Relaxed structures: F-43m AlP(110) on C2/c Ta2O5(100)

5 cells of AlP(110) on 4 of Ta2O5(100), with [001] along [001]; the film is strained by +0.9% and +0.2% in the plane and −0.2% along its normal. The learned potential PET-MAD placed the film on the substrate, for up to three pairs of terminations. DFT then relaxed up to 6 Å on each side of the interface, with the rest of the substrate held and the rest of the film rigid, and the same atoms of each slab alone.

The strained slab of F-43m AlP(110) alone (50 Al and 50 P atoms), relaxed in r2SCAN+rVV10:
100
Lattice="0 5.5109 0 -19.3512 0 0 0 0 30.72" pbc="T T F"
P -15.969 4.566 6.536
P -12.1 4.568 6.536
P -8.228 4.566 6.537
P -4.358 4.566 6.538
P -0.488 4.568 6.534
Al -17.906 3.463 7.143
Al -14.035 3.463 7.143
Al -10.165 3.464 7.143
Al -6.295 3.463 7.144
Al -2.424 3.463 7.144
Al -15.968 0.298 8.546
Al -12.098 0.301 8.546
Al -8.227 0.299 8.547
Al -4.356 0.301 8.547
Al -0.487 0.299 8.546
P -17.902 1.672 8.635
P -14.035 1.672 8.636
P -10.162 1.672 8.636
P -6.293 1.672 8.638
P -2.421 1.673 8.637
P -15.971 4.45 10.531
P -12.1 4.451 10.531
P -8.23 4.45 10.532
P -4.359 4.451 10.531
P -0.489 4.451 10.531
Al -17.907 3.067 10.572
Al -14.036 3.068 10.572
Al -10.166 3.067 10.572
Al -6.295 3.068 10.572
Al -2.425 3.068 10.572
Al -15.974 0.296 12.472
Al -12.103 0.296 12.472
Al -8.233 0.296 12.472
Al -4.363 0.296 12.472
Al -0.493 0.296 12.472
P -17.909 1.67 12.472
P -14.039 1.67 12.472
P -10.168 1.67 12.472
P -6.298 1.67 12.472
P -2.428 1.67 12.472
Al -17.909 3.051 14.399
Al -14.039 3.051 14.399
Al -10.168 3.051 14.399
Al -6.298 3.051 14.399
Al -2.428 3.051 14.399
P -15.974 4.426 14.399
P -12.103 4.426 14.399
P -8.233 4.426 14.399
P -4.363 4.426 14.399
P -0.493 4.426 14.399
Al -15.974 0.296 16.326
Al -12.103 0.296 16.326
Al -8.233 0.296 16.326
Al -4.363 0.296 16.326
Al -0.493 0.296 16.326
P -17.909 1.67 16.326
P -14.039 1.67 16.326
P -10.168 1.67 16.326
P -6.298 1.67 16.326
P -2.428 1.67 16.326
Al -17.909 3.051 18.253
Al -14.039 3.051 18.253
Al -10.168 3.051 18.253
Al -6.298 3.051 18.253
Al -2.428 3.051 18.253
P -15.974 4.426 18.253
P -12.103 4.426 18.253
P -8.233 4.426 18.253
P -4.363 4.426 18.253
P -0.493 4.426 18.253
Al -15.972 0.311 20.153
Al -12.102 0.311 20.153
Al -8.232 0.311 20.153
Al -4.361 0.311 20.153
Al -0.491 0.311 20.153
P -17.908 1.691 20.192
P -14.038 1.691 20.192
P -10.168 1.691 20.192
P -6.298 1.691 20.192
P -2.427 1.691 20.192
P -15.974 4.422 22.084
P -12.104 4.422 22.084
P -8.234 4.422 22.084
P -4.364 4.422 22.084
P -0.493 4.422 22.084
Al -17.908 3.05 22.175
Al -14.038 3.05 22.175
Al -10.168 3.05 22.175
Al -6.298 3.05 22.175
Al -2.427 3.05 22.175
Al -15.978 0.7 23.579
Al -12.108 0.7 23.579
Al -8.238 0.7 23.579
Al -4.367 0.7 23.579
Al -0.497 0.7 23.579
P -17.914 1.805 24.186
P -14.044 1.805 24.186
P -10.173 1.805 24.186
P -6.303 1.805 24.186
P -2.433 1.805 24.186
